Relaxed structures from a DFT study of the gas-phase oxidative addition Rh(acac)(CO) + SiH4 → RhH(SiH3)(acac)(CO); acac: acetylacetonate

They can include metastable forms and fragments. Learned potentials proposed many of the starting structures.

A free molecule (6 C, 11 H, 3 O, 1 Rh and 1 Si atoms, singlet), relaxed in ωB97X-D3(BJ):
22
pbc="F F F"
Rh -0.512 -0.183 -1.585
C 2.71 0.671 1.158
H 2.742 1.753 0.957
H 2.871 0.492 2.229
H 3.525 0.208 0.581
C 1.392 0.121 0.67
O 1.168 0.317 -0.571
C 0.547 -0.547 1.569
H 0.89 -0.64 2.599
C -0.696 -1.126 1.25
C -1.47 -1.851 2.325
H -1.648 -2.887 1.998
H -2.455 -1.372 2.438
H -0.951 -1.855 3.291
O -1.259 -1.104 0.11
C -2.008 -0.595 -2.592
O -2.926 -0.841 -3.221
H 0.228 0.19 -2.915
Si -0.507 1.929 -2.475
H -1.296 2.09 -3.725
H -1.184 2.714 -1.403
H 0.839 2.519 -2.689
